Relaxed structures from a DFT study of interstitial H in a stack of amorphous HfO2 between TaN(001) electrodes

They can include metastable forms and reference structures, such as a clean host or a free molecule. Learned potentials proposed many of the starting structures, and made any amorphous part.

A periodic cell (HHf57N65O114Ta65), relaxed in r2SCAN:
302
Lattice="11.2093 0 0 0 11.2093 0 0.0931 0.4669 27.5963" pbc="T T T"
Ta 7.054 1.598 0.029
Ta 8.603 4.006 -0.002
N 10.98 4.521 0.032
Ta 8.226 8.522 0.043
Ta 2.989 0.717 0.142
Ta 4.71 3.132 0.131
Ta 6.348 5.624 0.069
N 8.422 6.27 0.058
Ta 10.529 6.93 0.063
N 5.796 8.035 0.141
Ta 0.998 9.319 0.068
Ta 9.776 10.891 0.071
N 0.715 0.248 0.186
N 9.307 1.941 0.206
Ta 0.345 2.368 0.217
Ta 1.965 4.804 0.159
Ta 3.567 7.521 0.205
N 3.288 9.747 0.246
Ta 5.385 10.403 0.175
N 7.594 10.633 0.179
Ta 1.598 7.193 2.033
Ta 2.326 2.915 2.127
N 8.881 4.202 2.085
Ta 3.972 5.473 2.079
N 7.955 8.324 2.066
Ta 4.982 1.136 2.177
Ta 6.721 3.675 2.157
N 6.198 5.84 2.189
N 10.614 6.719 2.238
Ta 10.128 8.899 2.188
N 9.659 11.189 2.237
N 2.71 0.788 2.265
Ta 9.168 2.122 2.321
N 0.192 2.319 2.334
N 4.516 3.314 2.309
Ta 8.402 6.246 2.258
N 1.21 9.249 2.287
N 5.539 10.166 2.262
Ta 0.588 0.083 2.397
N 7.137 1.464 2.423
Ta 10.95 4.538 2.447
N 1.841 5.067 2.414
N 3.7 7.671 2.418
Ta 5.857 7.998 2.448
Ta 3.354 9.877 2.44
Ta 7.666 10.467 2.383
N 4.18 5.33 4.318
Ta 7.945 8.477 4.296
Ta 2.834 0.555 4.415
N 4.929 1.142 4.41
Ta 0.153 2.588 4.428
N 6.737 3.798 4.368
Ta 8.937 4.138 4.373
Ta 6.248 6.003 4.392
Ta 10.504 6.621 4.411
N 1.506 7.207 4.376
Ta 9.844 10.933 4.439
N 9.258 1.872 4.516
N 2.373 2.871 4.476
N 10.129 8.766 4.541
Ta 1.039 9.425 4.498
Ta 5.36 10.201 4.453
N 0.692 0.452 4.575
Ta 4.646 3.251 4.644
Ta 2.058 5.102 4.602
N 8.388 6.304 4.595
Ta 3.776 7.478 4.578
N 3.221 9.597 4.637
N 7.572 10.639 4.644
Ta 7.071 1.577 4.685
N 11.103 4.648 4.722
N 5.833 8.125 4.76
N 7.992 8.392 6.368
N 2.94 0.826 6.577
N 0.144 2.332 6.613
N 8.768 4.275 6.591
Ta 4.004 5.562 6.629
N 6.245 5.795 6.62
N 0.962 9.156 6.61
Ta 5.081 1.255 6.698
Ta 9.188 2.107 6.691
N 4.411 3.413 6.741
Ta 6.718 3.609 6.672
N 1.852 4.87 6.678
N 10.637 6.711 6.651
Ta 1.655 7.051 6.679
N 3.72 7.796 6.723
N 5.354 10.24 6.69
N 9.741 11.054 6.666
Ta 0.792 0.192 6.768
N 7.244 1.261 6.815
Ta 3.084 9.898 6.762
Ta 2.26 2.789 6.922
Ta 10.898 4.516 6.97
Ta 8.392 6.412 6.991
Ta 5.923 8.039 6.955
Ta 10.013 8.832 6.965
Ta 7.603 10.354 7.035
Ta 2.772 0.748 8.823
N 9.273 1.966 8.849
Ta 4.69 3.22 8.825
Ta 1.97 5.153 8.807
N 4.119 5.44 8.847
N 1.583 7.238 8.821
Ta 1.01 9.335 8.787
N 4.954 1.035 8.899
Ta 7.037 1.714 8.883
Ta 0.226 2.514 8.857
N 6.792 3.806 8.879
Ta 9.014 4.144 8.942
Ta 6.249 5.913 8.873
Ta 10.558 6.798 8.918
Ta 3.871 7.621 8.857
Ta 5.436 10.06 8.896
Ta 9.827 11.026 8.863
N 0.661 0.348 8.988
N 3.206 9.756 8.963
N 2.469 2.954 9.14
N 11.131 4.7 9.239
N 7.595 10.689 9.188
N 8.435 6.271 9.272
N 10.145 8.9 9.267
Ta 8.027 8.442 9.401
N 5.926 7.988 9.473
O 1.137 9.294 10.819
O 6.843 1.444 10.886
O 2.008 5.177 10.918
O 3.026 0.779 10.956
O 0.316 2.558 10.984
O 9.161 4.144 10.976
O 6.354 5.763 10.977
O 3.675 7.718 10.961
O 5.021 10.139 11.003
O 9.785 11.232 11.008
O 4.631 3.117 11.069
O 10.518 6.812 11.059
H 7.31 8.958 11.16
Hf 7.801 10.821 11.332
Hf 2.433 3.005 11.371
Hf 8.368 5.976 11.503
Hf 2.993 9.778 11.47
Hf 11.145 4.689 11.64
Hf 10.486 8.974 11.557
Hf 5.74 7.718 11.676
Hf 5.017 1.044 11.781
Hf 10.848 1.315 12.532
Hf 2.799 6.4 12.466
Hf 5.356 4.236 12.822
O 4.742 6.186 12.778
O 0.068 10.54 12.805
O 6.417 11.212 12.824
O 7.478 7.287 12.853
O 3.19 4.283 13.037
O 2.459 8.356 12.954
O 1.795 1.877 13.059
O 7.329 4.283 13.103
O 9.655 5.471 13.107
O 8.936 1.674 13.231
O 3.39 10.74 13.246
O 0.986 5.738 13.294
O 8.653 10.006 13.286
O 10.819 3.327 13.435
O 4.963 2.224 13.476
O 10.588 8.164 13.496
O 5.308 8.604 13.594
Hf 8.918 3.701 14.142
Hf 1.553 3.769 14.103
Hf 7.61 0.482 14.328
Hf 7.27 8.429 14.483
O 0.162 0.921 14.638
Hf 10.793 6.486 14.61
Hf 3.538 8.858 14.588
Hf 10.477 9.944 14.583
Hf 2.363 0.655 14.703
O 5.327 4.344 15.015
O 3.052 6.925 15.02
O 1.68 9.91 15.108
O 7.024 2.089 15.32
O 6.577 10.157 15.34
O 2.808 2.701 15.373
O 4.218 0.451 15.573
O 9.369 5.308 15.575
Hf 4.87 2.421 15.666
O 0.781 4.984 15.742
O 9.026 8.7 15.693
O 9.084 11.34 15.652
O 6.685 7.089 15.764
O 9.432 2.777 16.046
O 0.582 7.59 16.027
Hf 10.858 1.258 16.538
Hf 6.005 5.474 16.531
O 10.924 10.318 16.619
Hf 2.191 6.182 16.703
O 3.631 9.289 16.692
O 1.691 0.888 16.905
Hf 5.455 10.58 17.009
Hf 1.313 9.222 17.084
O 4.143 5.699 17.192
O 5.751 1.414 17.281
O 7.06 3.878 17.282
Hf 10.151 4.501 17.288
Hf 7.803 1.841 17.356
O 0.359 3.022 17.424
Hf 9.053 9.782 17.465
O 7.392 10.92 17.74
O 4.124 3.074 17.92
O 9.588 0.71 18.069
O 2.237 7.613 18.059
Hf 2.103 2.441 18.204
O 5.641 8.871 18.266
O 8.82 5.593 18.439
O 11.26 5.912 18.46
O 10.785 8.729 18.526
O 9.219 3.132 18.63
O 2.263 4.697 18.574
O 6.188 5.793 18.732
O 8.217 8.3 18.65
O 4.34 11.049 18.716
Hf 3.707 8.939 18.887
O 1.905 9.998 18.935
Hf 4.239 5.042 19.225
Hf 4.96 1.625 19.299
O 6.936 2.275 19.316
Hf 7.516 4.294 19.346
Hf 9.732 7.162 19.394
O 0.788 1.596 19.59
O 4.208 7.105 19.608
Hf 6.446 7.705 19.724
Hf 9.988 1.583 19.903
O 3.113 2.189 20.088
Hf 1.277 5.652 20.133
O 10.4 10.805 20.361
Hf 0.776 9.622 20.495
O 5.448 3.933 20.606
O 8.377 0.719 20.77
O 8.008 6.655 20.768
O 1.664 7.647 20.869
O 0.754 3.926 20.971
O 3.193 5.344 21.033
O 10.621 6.007 21.028
O 4.203 9.219 20.958
O 7.072 9.268 21.006
O 5.532 0.845 21.089
O 8.425 3.556 21.058
O 10.224 8.527 21.104
Hf 1.583 1.963 21.513
O 5.619 6.868 21.521
Hf 8.863 10.165 21.656
Hf 7.156 1.896 21.811
O 10.66 2.044 21.825
Hf 3.563 7.403 21.838
O 1.682 10.96 21.761
Hf 10.112 4.188 22.025
Hf 5.588 10.245 22.132
Hf 4.585 4.254 22.54
Hf 7.234 6.89 22.699
O 2.897 3.069 22.784
Hf 10.454 7.312 22.757
O 7.174 11.277 22.893
O 9.166 5.764 23.147
O 8.707 8.447 23.177
O 9.85 11.053 23.19
O 5.84 2.597 23.269
O 6.491 5.059 23.333
O 2.645 8.663 23.313
O 8.685 2.69 23.408
O 3.901 6.021 23.377
O 5.921 8.55 23.446
O 4.231 11.129 23.419
O 11.187 3.766 23.644
O 0.788 6.368 23.623
O 1.213 1.342 23.655
Hf 2.322 10.698 23.803
O 11.215 8.877 23.881
Hf 10.387 1.689 24.04
Hf 7.392 3.758 24.699
Hf 2.272 2.918 24.805
Hf 9.568 9.751 24.816
Hf 5.248 1.211 24.888
O 4.23 3.761 24.884
Hf 1.513 7.871 25.008
Hf 11.083 5.043 25.261
O 3.079 1.169 25.368
Hf 4.203 5.766 25.404
O 7.118 1.886 25.493
Hf 5.836 8.6 25.471
O 9.85 0.484 25.605
O 9.119 4.441 25.566
O 2.017 5.178 25.573
O 6.121 6.553 25.557
O 3.721 7.823 25.608
O 7.837 8.999 25.629
O 1.667 9.877 25.56
O 0.385 2.844 25.746
O 10.767 6.995 25.655
O 5.511 10.578 25.687
N 6.658 4.143 26.684
N 10.343 9.38 26.725
N 5.036 1.645 26.917
N 1.603 7.522 27.34
N 2.62 3.238 27.402
N 4.226 5.775 27.509
